Relaxed point defects in BaTm2O4 (Cmcm)

Each is one defect in a periodic cell, named by the atoms that it adds and removes. Nearby atoms may have rearranged, and its site needn't be the most stable one. Unless it was free, the lattice is the bulk crystal's, which may come from another functional.

K in place of one Ba atom (Ba19KO80Tm40, charge -1), loosely relaxed in r2SCAN:
140
Lattice="-11.7931 -5.5484 0 -6.7389 0 11.3069 -10.1084 11.0967 0" pbc="T T T"
O -13.484 0.001 0.004
O -10.096 0.001 0.003
O -5.059 5.549 0
Tm -15.159 -1.497 0.792
Tm -11.79 -1.55 0.843
Tm -8.419 -1.496 0.799
Tm -5.045 -1.491 0.8
Tm -20.233 4.055 0.799
Tm -16.861 4.056 0.798
Tm -13.483 4.055 0.795
Tm -10.108 4.055 0.795
Tm -6.736 4.054 0.792
Tm -11.781 9.605 0.799
O -13.496 -2.878 1.118
O -10.085 -2.877 1.12
O -18.533 2.654 1.127
O -15.17 2.666 1.134
O -11.793 2.668 1.138
O -8.419 2.666 1.135
O -5.05 2.662 1.133
O -16.843 8.213 1.138
O -13.482 8.205 1.129
O -10.111 8.194 1.128
K -11.792 -4.34 2.826
O -15.161 -0.739 2.825
O -11.787 -0.709 2.827
O -8.411 -0.736 2.828
O -5.041 -0.742 2.827
Ba -3.257 1.246 2.826
Ba -16.851 1.258 2.827
Ba -13.47 1.264 2.826
Ba -10.093 1.262 2.827
Ba -6.694 1.26 2.826
O -20.188 4.72 2.828
O -16.861 4.801 2.829
O -13.487 4.799 2.828
O -10.11 4.803 2.826
O -6.737 4.801 2.825
Ba -18.644 6.792 2.828
Ba -15.201 6.801 2.828
Ba -11.808 6.812 2.827
Ba -8.426 6.813 2.829
O -11.824 10.271 2.827
O -16.843 -2.883 4.518
O -13.495 -2.879 4.535
O -10.084 -2.878 4.536
O -21.905 2.646 4.527
O -18.534 2.654 4.529
O -15.17 2.665 4.518
O -11.793 2.667 4.516
O -8.419 2.668 4.517
O -16.844 8.21 4.52
O -13.483 8.203 4.526
Tm -11.788 -1.55 4.81
Tm -15.157 -1.496 4.857
Tm -8.418 -1.496 4.857
Tm -20.234 4.055 4.858
Tm -16.861 4.055 4.859
Tm -13.483 4.054 4.859
Tm -10.109 4.056 4.858
Tm -6.736 4.056 4.859
Tm -15.154 9.605 4.854
Tm -11.783 9.604 4.856
O -16.851 0.001 5.657
O -13.484 0.002 5.651
O -10.097 0.001 5.651
O -6.73 0.003 5.657
O -25.264 5.546 5.66
O -21.903 5.514 5.723
O -18.538 5.543 5.655
O -15.165 5.544 5.654
O -11.796 5.542 5.657
O -8.425 5.543 5.661
Tm -16.84 -4.054 6.444
Tm -13.469 -4.06 6.443
Tm -15.163 1.491 6.445
Tm -11.791 1.47 6.429
Tm -8.422 1.495 6.444
Tm -20.219 7.034 6.443
Tm -16.851 7.039 6.448
Tm -13.481 7.04 6.449
Tm -21.904 1.49 6.454
Tm -18.533 1.49 6.452
O -15.164 -2.661 6.797
O -11.789 -2.67 6.785
O -20.218 2.871 6.8
O -16.848 2.883 6.794
O -13.476 2.877 6.784
O -10.11 2.881 6.784
O -6.736 2.887 6.789
O -18.525 8.432 6.797
O -15.165 8.432 6.792
O -11.797 8.422 6.798
O -16.839 -4.795 8.477
Ba -20.215 -1.264 8.488
Ba -16.851 -1.259 8.489
Ba -13.473 -1.257 8.472
Ba -10.108 -1.26 8.472
O -21.905 0.735 8.484
O -18.533 0.745 8.49
O -15.163 0.748 8.481
O -11.792 0.749 8.474
O -8.427 0.753 8.475
Ba -25.271 4.291 8.48
Ba -21.902 4.294 8.479
Ba -18.535 4.278 8.488
Ba -15.164 4.281 8.48
Ba -11.798 4.279 8.474
O -23.589 6.299 8.485
O -20.212 6.293 8.483
O -16.848 6.281 8.477
O -13.481 6.284 8.479
Ba -16.844 9.848 8.485
O -18.529 -2.67 10.176
O -15.155 -2.661 10.165
O -11.794 -2.662 10.169
O -23.588 2.884 10.169
O -20.216 2.876 10.178
O -16.85 2.878 10.177
O -13.475 2.881 10.17
O -10.111 2.881 10.161
O -18.534 8.422 10.163
O -15.163 8.42 10.163
Tm -16.85 -4.059 10.52
Tm -21.903 1.49 10.513
Tm -18.532 1.469 10.533
Tm -15.162 1.491 10.516
Tm -11.787 1.489 10.514
Tm -8.414 1.488 10.518
Tm -23.59 7.044 10.517
Tm -20.219 7.043 10.512
Tm -16.85 7.038 10.506
Tm -13.479 7.036 10.51
O -16.846 11.064 11.238
O -13.47 0.002 11.303
O -10.101 -0.004 11.299
O -25.276 5.544 11.302
O -21.906 5.545 11.306
O -18.536 5.541 11.302
O -15.165 5.542 11.301

Zn in place of one Tm atom (Ba10O40Tm19Zn, charge -1), loosely relaxed in r2SCAN:
70
Lattice="-8.4236 -5.5484 0 8.4236 -5.5484 0 0 0 11.3069" pbc="T T T"
Tm -3.265 -7.021 0.78
Tm 3.276 -7.023 0.78
Tm -1.705 -1.498 0.779
Tm 1.716 -1.494 0.777
Zn 0.007 -7.336 0.955
O -3.39 -2.86 1.127
O 0.005 -2.901 1.136
O 3.399 -2.86 1.124
O -1.714 -8.502 1.184
O 1.723 -8.502 1.184
O 0.004 -6.405 2.726
Ba 0.009 -9.849 2.82
O -6.732 -6.309 2.826
O -3.358 -6.307 2.836
O 3.369 -6.308 2.836
O 6.743 -6.307 2.826
Ba -5.042 -4.295 2.809
Ba -1.664 -4.343 2.767
Ba 1.676 -4.349 2.76
Ba 5.046 -4.295 2.814
O -1.687 -8.443 4.523
O 1.697 -8.441 4.523
O -3.361 -2.892 4.508
O 0.006 -2.907 4.505
O 3.37 -2.889 4.505
Tm 0.005 -7.06 4.809
Tm -1.674 -1.508 4.844
Tm 1.686 -1.508 4.844
Tm -3.365 -7.048 4.86
Tm 3.378 -7.049 4.859
O -1.668 -5.551 5.622
O 1.678 -5.552 5.621
O 0.002 -0.004 5.647
O -5.051 -5.557 5.661
O 5.061 -5.558 5.662
Tm -3.363 -4.058 6.436
Tm 0.006 -4.07 6.444
Tm 3.376 -4.056 6.434
Tm -1.674 -9.599 6.456
Tm 1.685 -9.603 6.453
O -3.368 -8.213 6.793
O 0.006 -8.201 6.779
O 3.379 -8.214 6.792
O -1.676 -2.672 6.784
O 1.687 -2.673 6.783
Ba -5.055 -6.784 8.487
Ba -1.674 -6.789 8.528
Ba 1.683 -6.792 8.525
Ba 5.063 -6.785 8.494
O -6.757 -4.785 8.486
O -3.379 -4.793 8.457
O 0.006 -4.782 8.497
O 3.387 -4.794 8.454
O 6.766 -4.787 8.486
Ba 0.008 -1.298 8.523
O -3.321 -8.177 10.161
O 3.329 -8.176 10.161
O -1.667 -2.665 10.168
O 1.68 -2.665 10.168
O 0.005 -8.135 10.281
Tm -1.663 -9.591 10.538
Tm 1.67 -9.593 10.541
Tm -3.379 -4.031 10.507
Tm 3.39 -4.034 10.505
Tm 0.007 -4.15 10.589
O -8.42 -5.545 11.305
O -5.101 -5.53 11.288
O 5.109 -5.53 11.29
O -1.849 -5.446 11.263
O 1.857 -5.444 11.269

Zn in place of one Tm atom (Ba10O40Tm19Zn, charge +1), loosely relaxed in r2SCAN:
70
Lattice="-8.4236 -5.5484 0 8.4236 -5.5484 0 0 0 11.3069" pbc="T T T"
O -8.391 -5.557 0.01
O 5.125 -5.556 0.016
O -5.057 -5.532 0.038
Zn 0 -7.529 0.624
Tm 3.288 -7.003 0.81
O -0.694 -5.696 0.788
Tm -1.686 -1.495 0.781
Tm 1.708 -1.467 0.796
Tm -3.328 -7.108 0.885
O -1.674 -8.526 1.206
O 1.641 -8.442 1.191
O -3.372 -2.883 1.18
O 0.036 -2.859 1.172
O 3.4 -2.882 1.202
Ba -5.056 -4.307 2.834
Ba 1.699 -4.237 2.782
Ba 0.012 -9.886 2.857
O 6.746 -6.375 2.863
O -6.701 -6.33 2.855
O 3.26 -6.294 2.869
O -3.251 -6.245 2.872
Ba 5.081 -4.385 2.865
Ba -1.687 -4.169 2.866
O -1.613 -8.395 4.548
O -3.367 -2.884 4.542
O 0.022 -2.911 4.544
O 3.386 -2.894 4.5
O 1.639 -8.403 4.558
Tm 3.37 -7.054 4.893
Tm -3.35 -7.044 4.873
Tm -1.66 -1.493 4.915
Tm 1.699 -1.502 4.888
Tm 0.015 -7.118 5.166
O -5.043 -5.553 5.677
O -1.636 -5.566 5.684
O 1.668 -5.57 5.685
O 5.079 -5.549 5.661
O 0.008 -0.006 5.676
Tm 1.731 -9.655 6.499
Tm -1.702 -9.65 6.495
Tm -3.358 -4.058 6.477
Tm 0.021 -4.05 6.503
Tm 3.385 -4.051 6.457
O -3.345 -8.221 6.79
O 3.372 -8.227 6.813
O -1.674 -2.677 6.819
O 1.712 -2.671 6.81
O 0.015 -8.228 6.886
Ba -5.027 -6.823 8.514
Ba -1.679 -6.786 8.541
Ba 5.069 -6.814 8.513
O -6.721 -4.84 8.502
O -3.38 -4.785 8.506
O 0.026 -4.8 8.539
O 3.431 -4.775 8.471
O 6.749 -4.838 8.491
Ba 0.015 -1.313 8.548
Ba 1.723 -6.765 8.578
O 0.004 -8.268 10.111
O -3.293 -8.178 10.217
O 3.334 -8.199 10.21
O -1.661 -2.706 10.222
O 1.719 -2.665 10.207
Tm -1.686 -9.643 10.525
Tm 1.68 -9.643 10.52
Tm -3.436 -3.994 10.524
Tm 3.427 -4.038 10.514
Tm 0.098 -4.112 10.615
O -1.9 -5.563 11.187
O 1.964 -5.451 11.268

Zn in place of one Tm atom (Ba10O40Tm19Zn, atomic moments summing to 0.9 μB), loosely relaxed in r2SCAN:
70
Lattice="-8.4236 -5.5484 0 8.4236 -5.5484 0 0 0 11.3069" pbc="T T T"
O 0.005 -11.092 0.008
Tm -3.295 -7.004 0.777
Tm 3.309 -7.003 0.777
Tm -1.694 -1.509 0.791
Tm 1.708 -1.508 0.79
Zn 0.007 -7.366 0.946
O -3.387 -2.866 1.131
O 0.006 -2.91 1.141
O 3.4 -2.866 1.131
O -1.685 -8.477 1.179
O 1.697 -8.477 1.179
O 0.007 -6.468 2.672
O -6.725 -6.311 2.829
O -3.356 -6.304 2.833
O 3.369 -6.304 2.833
O 6.739 -6.311 2.829
Ba -5.035 -4.298 2.816
Ba -1.669 -4.338 2.767
Ba 1.682 -4.337 2.767
Ba 5.047 -4.299 2.817
Ba 0.007 -9.886 2.858
O -1.683 -8.445 4.523
O 1.695 -8.445 4.524
O -3.361 -2.9 4.503
O 0.006 -2.915 4.503
O 3.373 -2.9 4.503
Tm -3.369 -7.052 4.863
Tm 0.006 -7.074 4.85
Tm 3.381 -7.051 4.863
Tm -1.674 -1.516 4.85
Tm 1.686 -1.515 4.851
O -1.661 -5.558 5.609
O 1.673 -5.558 5.61
O 0.006 -0.004 5.648
O -5.051 -5.56 5.661
O 5.064 -5.56 5.661
Tm -3.363 -4.063 6.433
Tm 0.006 -4.072 6.447
Tm 3.374 -4.063 6.433
Tm -1.68 -9.607 6.453
Tm 1.692 -9.608 6.452
O -3.369 -8.217 6.792
O 0.006 -8.198 6.782
O 3.382 -8.218 6.792
O -1.677 -2.68 6.784
O 1.689 -2.68 6.783
Ba -5.063 -6.793 8.472
Ba -1.687 -6.786 8.52
Ba 1.698 -6.786 8.52
Ba 5.073 -6.793 8.474
O -6.765 -4.768 8.5
O -3.378 -4.806 8.458
O 0.006 -4.799 8.5
O 3.388 -4.806 8.458
O 6.776 -4.77 8.5
Ba 0.007 -1.307 8.514
O -3.32 -8.184 10.175
O 3.332 -8.184 10.175
O -1.665 -2.664 10.17
O 1.677 -2.664 10.17
O 0.006 -8.129 10.361
Tm -1.698 -9.633 10.541
Tm 1.71 -9.632 10.542
Tm -3.361 -4.027 10.502
Tm 3.373 -4.028 10.501
Tm 0.005 -4.15 10.584
O -5.098 -5.529 11.302
O -1.84 -5.459 11.263
O 1.851 -5.457 11.264
O 5.108 -5.531 11.303

N in place of one O atom (Ba10NO39Tm20, charge +1, atomic moments summing to 1.3 μB), relaxed in r2SCAN:
70
Lattice="-8.4236 -5.5484 0 8.4236 -5.5484 0 0 0 11.3069" pbc="T T T"
O -5.048 -5.547 0.009
O 5.053 -5.547 0.008
Tm 0.003 -7.067 0.55
Tm -3.363 -7.038 0.795
Tm 3.369 -7.037 0.794
Tm -1.679 -1.48 0.785
Tm 1.685 -1.481 0.785
O -1.647 -8.407 1.108
O 1.653 -8.408 1.108
O 0.002 -2.885 1.137
O -3.366 -2.882 1.151
O 3.371 -2.882 1.152
Ba 0.003 -9.811 2.822
N 0.002 -6.41 2.823
O -6.735 -6.301 2.824
O -3.299 -6.267 2.824
O 3.304 -6.268 2.824
O 6.742 -6.302 2.824
Ba -5.066 -4.302 2.823
Ba 5.073 -4.304 2.821
Ba -1.696 -4.216 2.823
Ba 1.701 -4.217 2.822
O -1.647 -8.406 4.538
O 1.652 -8.407 4.539
O -3.366 -2.883 4.496
O 0.003 -2.886 4.511
O 3.371 -2.883 4.496
Tm -3.363 -7.037 4.853
Tm 3.368 -7.038 4.854
Tm -1.679 -1.481 4.864
Tm 1.685 -1.481 4.864
Tm 0.003 -7.066 5.099
O -5.048 -5.545 5.636
O 5.053 -5.545 5.635
O -1.675 -5.554 5.69
O 1.681 -5.555 5.689
O 0.003 -0.002 5.657
Tm -3.365 -4.051 6.446
Tm 3.37 -4.05 6.446
Tm -1.701 -9.63 6.461
Tm 1.706 -9.63 6.461
Tm 0.002 -4.028 6.461
O -3.364 -8.214 6.772
O 3.37 -8.214 6.772
O -1.686 -2.655 6.783
O 1.692 -2.655 6.783
O 0.002 -8.257 6.87
Ba -5.045 -6.823 8.475
Ba -1.709 -6.787 8.473
Ba 1.713 -6.788 8.473
Ba 5.049 -6.823 8.474
O -6.716 -4.824 8.477
O -3.38 -4.781 8.478
O 0.002 -4.807 8.478
O 3.384 -4.782 8.478
O 6.72 -4.824 8.477
Ba 0.002 -1.25 8.475
O 0.002 -8.256 10.084
O -3.364 -8.214 10.182
O 3.37 -8.213 10.182
O -1.687 -2.654 10.171
O 1.692 -2.655 10.171
Tm -1.701 -9.629 10.493
Tm 1.706 -9.629 10.493
Tm -3.365 -4.049 10.509
Tm 0.002 -4.027 10.494
Tm 3.37 -4.049 10.509
O -1.675 -5.557 11.261
O 1.68 -5.557 11.262
O 0.003 -0.004 11.294

N in place of one O atom (Ba10NO39Tm20, charge +3, atomic moments summing to 1.5 μB), loosely relaxed in r2SCAN:
70
Lattice="-8.4236 -5.5484 0 8.4236 -5.5484 0 0 0 11.3069" pbc="T T T"
O -1.641 -5.551 0.024
O 5.02 -5.554 0.018
Tm 0.017 -7.119 0.564
Tm 3.372 -7.108 0.583
Tm 1.693 -1.429 0.715
Tm -3.346 -7.019 0.785
Tm -1.691 -1.47 0.778
O 1.682 -8.457 1.065
O -0.01 -2.855 1.136
O 3.391 -2.855 1.139
O -1.628 -8.404 1.167
O -3.408 -2.859 1.162
Ba 0.024 -9.92 2.82
N 1.27 -6.599 2.834
O 2.556 -6.478 2.824
O -6.729 -6.407 2.827
O -3.252 -6.278 2.827
O 6.636 -6.293 2.828
Ba -5.071 -4.353 2.822
Ba -1.704 -4.216 2.826
Ba 5.079 -4.236 2.822
Ba 1.691 -3.873 2.826
O -1.627 -8.407 4.487
O -3.41 -2.86 4.489
O -0.011 -2.856 4.516
O 3.393 -2.856 4.513
O 1.682 -8.459 4.587
Tm -3.345 -7.02 4.87
Tm -1.693 -1.473 4.878
Tm 1.692 -1.432 4.939
Tm 0.017 -7.118 5.091
Tm 3.371 -7.107 5.071
O 5.02 -5.551 5.626
O -1.641 -5.55 5.627
O 0.002 -11.086 5.654
O 1.687 -5.586 5.711
O -5.046 -5.538 5.656
Tm 1.693 -9.66 6.496
Tm -1.707 -9.63 6.464
Tm -3.34 -4.075 6.461
Tm 0.005 -4.035 6.455
Tm 3.374 -4.033 6.456
O -3.343 -8.21 6.765
O 0 -8.225 6.839
O 3.378 -8.224 6.83
O -1.699 -2.663 6.77
O 1.691 -2.658 6.785
Ba -5.039 -6.822 8.477
Ba -1.698 -6.798 8.478
Ba 5.074 -6.798 8.47
Ba 1.689 -6.733 8.473
O -6.735 -4.856 8.48
O -3.365 -4.792 8.48
O -0.021 -4.774 8.48
O 3.396 -4.773 8.481
O 6.744 -4.792 8.481
Ba -0.004 -1.273 8.474
O 0.001 -8.222 10.12
O 3.379 -8.222 10.128
O -3.343 -8.21 10.194
O -1.7 -2.661 10.19
O 1.69 -2.657 10.175
Tm 1.694 -9.658 10.464
Tm -1.705 -9.625 10.498
Tm -3.34 -4.076 10.498
Tm 0.005 -4.035 10.505
Tm 3.374 -4.031 10.504
O 1.686 -5.588 11.246
O 0.001 -11.088 11.298
O -5.046 -5.539 11.299

N in place of one O atom (Ba10NO39Tm20, atomic moments summing to 0.6 μB), loosely relaxed in r2SCAN:
70
Lattice="-8.4236 -5.5484 0 8.4236 -5.5484 0 0 0 11.3069" pbc="T T T"
O 1.683 -5.55 0.002
O 5.026 -5.551 0.001
O -5.018 -5.548 0
O -1.676 -5.549 0.002
N 0.004 -0.002 0.001
Tm -3.362 -7.042 0.789
Tm 0.005 -7.044 0.781
Tm 3.373 -7.04 0.788
Tm -1.704 -1.525 0.826
Tm 1.712 -1.526 0.826
O -1.674 -8.442 1.126
O 1.683 -8.442 1.125
O -3.39 -2.912 1.145
O 3.399 -2.911 1.145
O 0.005 -2.913 1.155
Ba 0.006 -9.827 2.849
O -6.74 -6.292 2.834
O -3.366 -6.31 2.828
O 0.006 -6.318 2.828
O 3.377 -6.311 2.828
O 6.75 -6.292 2.834
Ba -5.049 -4.3 2.823
Ba -1.679 -4.315 2.838
Ba 1.691 -4.315 2.838
Ba 5.057 -4.299 2.823
O -1.678 -8.436 4.518
O 1.688 -8.436 4.518
O -3.363 -2.887 4.516
O 0.005 -2.887 4.516
O 3.372 -2.886 4.517
Tm -3.368 -7.046 4.86
Tm 0.005 -7.041 4.867
Tm 3.378 -7.045 4.86
Tm -1.68 -1.496 4.861
Tm 1.689 -1.495 4.862
O -5.048 -5.55 5.655
O -1.678 -5.551 5.655
O 1.689 -5.551 5.654
O 5.057 -5.55 5.655
O -8.419 -5.55 5.653
Tm -1.679 -9.604 6.445
Tm 1.688 -9.605 6.446
Tm -3.368 -4.054 6.445
Tm 0.005 -4.058 6.44
Tm 3.377 -4.054 6.446
O -3.362 -8.214 6.79
O 0.004 -8.213 6.791
O 3.372 -8.214 6.79
O -1.678 -2.665 6.789
O 1.688 -2.665 6.789
Ba -5.05 -6.803 8.485
Ba -1.681 -6.785 8.474
Ba 1.688 -6.788 8.474
Ba 5.058 -6.801 8.484
O -6.74 -4.809 8.473
O -3.368 -4.791 8.476
O 0.004 -4.785 8.477
O 3.375 -4.792 8.478
O 6.749 -4.808 8.473
Ba 0.007 -1.273 8.459
O -3.39 -8.19 10.161
O 0.005 -8.189 10.152
O 3.401 -8.19 10.161
O -1.673 -2.658 10.182
O 1.683 -2.66 10.182
Tm -1.7 -9.574 10.481
Tm 1.716 -9.578 10.482
Tm -3.362 -4.061 10.515
Tm 0.005 -4.059 10.522
Tm 3.374 -4.06 10.517

N in place of one O atom (Ba10NO39Tm20, charge +2, atomic moments summing to 0.7 μB), loosely relaxed in r2SCAN:
70
Lattice="-8.4236 -5.5484 0 8.4236 -5.5484 0 0 0 11.3069" pbc="T T T"
O -1.64 -5.536 0.043
O 5.026 -5.543 0.045
Tm 0.044 -7.085 0.639
Tm 3.326 -7.093 0.662
Tm 1.692 -1.433 0.721
Tm -3.344 -7.018 0.78
Tm -1.699 -1.471 0.785
O 1.685 -8.498 1.062
O -0.006 -2.855 1.133
O 3.396 -2.854 1.133
O -1.63 -8.4 1.17
O -3.408 -2.851 1.175
Ba 0.041 -9.897 2.822
N 1.033 -6.529 2.824
O -6.724 -6.393 2.822
O -3.252 -6.283 2.826
O 6.646 -6.28 2.826
Ba -5.064 -4.344 2.825
Ba -1.672 -4.248 2.828
Ba 5.074 -4.236 2.827
Ba 1.704 -3.951 2.809
O 2.425 -6.52 2.854
O -1.625 -8.411 4.482
O -3.406 -2.86 4.479
O -0.002 -2.863 4.507
O 3.4 -2.863 4.51
O 1.699 -8.521 4.6
Tm -3.337 -7.022 4.872
Tm -1.694 -1.477 4.867
Tm 1.697 -1.45 4.919
Tm 0.054 -7.095 5.007
Tm 3.332 -7.1 4.992
O 5.029 -5.552 5.611
O -1.638 -5.547 5.614
O -5.026 -5.556 5.663
O 0.003 -0.007 5.666
O 1.701 -5.59 5.764
Tm 0.012 -4.044 6.444
Tm 3.386 -4.047 6.444
Tm -1.68 -9.615 6.455
Tm 1.694 -9.648 6.494
Tm -3.349 -4.063 6.454
O -3.33 -8.21 6.766
O 0.015 -8.23 6.826
O 3.381 -8.214 6.81
O -1.698 -2.662 6.766
O 1.698 -2.663 6.779
Ba -5.028 -6.83 8.477
Ba -1.683 -6.794 8.479
Ba 5.067 -6.797 8.481
Ba 1.697 -6.73 8.482
O -6.725 -4.874 8.486
O -3.365 -4.783 8.482
O -0.024 -4.765 8.476
O 3.415 -4.764 8.476
O 6.75 -4.793 8.481
Ba -0.003 -1.282 8.475
O 0.01 -8.216 10.131
O -3.331 -8.204 10.189
O 3.377 -8.205 10.156
O -1.703 -2.656 10.19
O 1.694 -2.657 10.173
Tm -1.684 -9.61 10.504
Tm 1.688 -9.639 10.466
Tm -3.353 -4.061 10.507
Tm 0.005 -4.035 10.502
Tm 3.382 -4.043 10.505
O 1.71 -5.571 11.201
O 0.004 -11.09 11.296
O -5.034 -5.542 11.301

N in place of one O atom (Ba20NO79Tm40, charge -1), relaxed in r2SCAN:
140
Lattice="-11.7931 -5.5484 0 -6.7389 0 11.3069 -10.1084 11.0967 0" pbc="T T T"
O -13.478 0.013 0.004
O -10.108 0.014 0.005
O -6.747 0.009 0.003
O -3.411 0.001 0.001
N 0 0.001 0.001
O -18.492 5.549 0
O -5.054 5.549 0.001
Tm -15.164 -1.492 0.789
Tm -11.79 -1.489 0.798
Tm -8.414 -1.492 0.79
Tm -5.038 -1.498 0.794
Tm -20.259 4.074 0.778
Tm -16.865 4.054 0.794
Tm -13.484 4.058 0.793
Tm -10.11 4.058 0.794
Tm -6.738 4.055 0.794
Tm -11.752 9.622 0.776
O -13.485 -2.858 1.138
O -10.099 -2.858 1.139
O -18.509 2.64 1.136
O -15.16 2.66 1.136
O -11.793 2.664 1.136
O -8.424 2.665 1.137
O -5.056 2.664 1.141
O -16.847 8.208 1.143
O -13.503 8.187 1.136
O -10.109 8.172 1.141
Ba -11.792 -4.326 2.78
O -5.055 -0.75 2.833
O -15.163 -0.738 2.828
O -11.792 -0.732 2.83
O -8.42 -0.742 2.834
Ba -3.359 1.249 2.819
Ba -16.846 1.263 2.828
Ba -13.478 1.263 2.826
Ba -10.104 1.258 2.825
Ba -6.733 1.254 2.823
O -20.197 4.775 2.843
O -16.846 4.796 2.834
O -13.477 4.799 2.829
O -10.109 4.809 2.824
O -6.739 4.806 2.825
Ba -18.54 6.801 2.823
Ba -15.168 6.805 2.827
Ba -11.8 6.822 2.817
Ba -8.42 6.823 2.818
O -11.81 10.323 2.842
O -16.846 -2.879 4.508
O -13.48 -2.885 4.51
O -10.103 -2.885 4.514
O -21.902 2.66 4.527
O -18.529 2.662 4.53
O -15.163 2.668 4.522
O -11.793 2.668 4.514
O -8.424 2.672 4.509
O -16.848 8.212 4.523
O -13.483 8.208 4.527
Tm -11.791 -1.506 4.846
Tm -15.16 -1.492 4.852
Tm -8.423 -1.492 4.861
Tm -20.218 4.054 4.867
Tm -16.849 4.06 4.866
Tm -13.478 4.059 4.86
Tm -10.109 4.061 4.854
Tm -6.739 4.059 4.854
Tm -15.164 9.604 4.864
Tm -11.796 9.601 4.866
O -13.479 0.001 5.648
O -10.108 0.001 5.648
O -6.737 0.007 5.647
O -16.848 0.001 5.653
O -3.369 0 5.654
O -21.903 5.542 5.661
O -18.532 5.548 5.661
O -15.161 5.548 5.66
O -11.792 5.548 5.655
O -8.424 5.549 5.654
Tm -16.844 -4.052 6.441
Tm -13.476 -4.054 6.444
Tm -15.163 1.49 6.447
Tm -11.791 1.489 6.441
Tm -8.422 1.496 6.44
Tm -20.217 7.042 6.446
Tm -21.902 1.491 6.454
Tm -18.531 1.488 6.454
Tm -13.48 7.041 6.456
Tm -16.849 7.055 6.462
O -15.158 -2.659 6.781
O -11.792 -2.663 6.785
O -20.217 2.877 6.799
O -16.847 2.881 6.793
O -13.478 2.882 6.786
O -10.111 2.887 6.778
O -6.738 2.889 6.78
O -18.537 8.435 6.794
O -15.16 8.434 6.798
O -11.795 8.428 6.8
O -16.83 -4.774 8.466
Ba -20.22 -1.274 8.49
Ba -16.841 -1.273 8.491
Ba -13.472 -1.255 8.481
Ba -10.101 -1.252 8.485
O -21.901 0.743 8.483
O -18.531 0.74 8.484
O -15.163 0.751 8.479
O -11.795 0.753 8.474
O -8.443 0.774 8.465
Ba -25.281 4.3 8.49
Ba -21.908 4.295 8.485
Ba -18.536 4.291 8.483
Ba -15.162 4.287 8.482
Ba -11.794 4.286 8.48
O -23.585 6.299 8.474
O -20.22 6.291 8.474
O -16.848 6.281 8.478
O -13.477 6.287 8.48
Ba -16.849 9.876 8.529
O -11.793 -2.659 10.165
O -18.531 -2.622 10.166
O -15.137 -2.638 10.172
O -23.584 2.885 10.166
O -20.216 2.884 10.171
O -16.847 2.886 10.172
O -13.48 2.889 10.172
O -10.132 2.909 10.172
O -18.541 8.407 10.169
O -15.156 8.407 10.17
Tm -16.887 -4.073 10.532
Tm -21.902 1.494 10.514
Tm -18.53 1.492 10.514
Tm -15.156 1.492 10.515
Tm -11.775 1.495 10.514
Tm -8.38 1.475 10.53
Tm -23.602 7.047 10.514
Tm -20.226 7.041 10.518
Tm -16.85 7.038 10.51
Tm -13.476 7.042 10.519
O -21.894 5.54 11.305
O -18.533 5.535 11.303
O -15.162 5.536 11.304

Fe in place of one Tm atom (Ba10FeO40Tm19, charge -1, atomic moments summing to 3.9 μB), loosely relaxed in r2SCAN:
70
Lattice="-8.4236 -5.5484 0 8.4236 -5.5484 0 0 0 11.3069" pbc="T T T"
O 0.002 -11.089 -0.001
Tm -3.282 -7.013 0.779
Tm 3.287 -7.013 0.779
Tm -1.702 -1.496 0.778
Tm 1.707 -1.495 0.777
Fe 0.002 -7.306 0.948
O -3.383 -2.862 1.128
O 0.002 -2.91 1.139
O 3.387 -2.862 1.127
O -1.74 -8.494 1.178
O 1.745 -8.495 1.178
O 0.003 -6.427 2.693
Ba 0.003 -9.811 2.782
O -6.738 -6.304 2.822
O -3.364 -6.301 2.837
O 3.369 -6.301 2.837
O 6.743 -6.304 2.822
Ba -5.048 -4.29 2.813
Ba -1.667 -4.349 2.772
Ba 1.673 -4.349 2.772
Ba 5.053 -4.29 2.814
O -1.688 -8.431 4.523
O 1.692 -8.431 4.523
O -3.361 -2.883 4.505
O 0.002 -2.901 4.504
O 3.366 -2.883 4.505
Tm 0.002 -7.055 4.812
Tm -1.673 -1.498 4.841
Tm 1.679 -1.498 4.84
Tm -3.37 -7.042 4.858
Tm 3.374 -7.042 4.858
O -1.669 -5.548 5.623
O 1.674 -5.548 5.623
O -5.054 -5.551 5.663
O 5.059 -5.551 5.663
O -8.421 -5.548 5.656
Tm 0.002 -4.063 6.446
Tm -3.367 -4.049 6.433
Tm 3.371 -4.049 6.433
Tm -1.678 -9.599 6.451
Tm 1.683 -9.599 6.451
O -3.372 -8.208 6.792
O 0.003 -8.19 6.772
O 3.377 -8.208 6.792
O -1.679 -2.667 6.784
O 1.684 -2.667 6.784
Ba -5.062 -6.774 8.488
Ba -1.681 -6.793 8.534
Ba 1.684 -6.793 8.533
Ba 5.067 -6.774 8.488
O -6.762 -4.771 8.487
O -3.378 -4.793 8.452
O 0.002 -4.786 8.502
O 3.382 -4.794 8.451
O 6.766 -4.771 8.487
Ba 0.002 -1.296 8.529
O -3.33 -8.172 10.159
O 3.334 -8.173 10.159
O -1.668 -2.669 10.168
O 1.672 -2.669 10.168
O 0.002 -8.123 10.328
Tm -1.671 -9.588 10.546
Tm 1.675 -9.589 10.546
Tm -3.375 -4.028 10.503
Tm 3.381 -4.028 10.502
Tm 0.002 -4.169 10.6
O -5.115 -5.53 11.286
O 5.12 -5.53 11.285
O -1.871 -5.449 11.268
O 1.876 -5.448 11.269
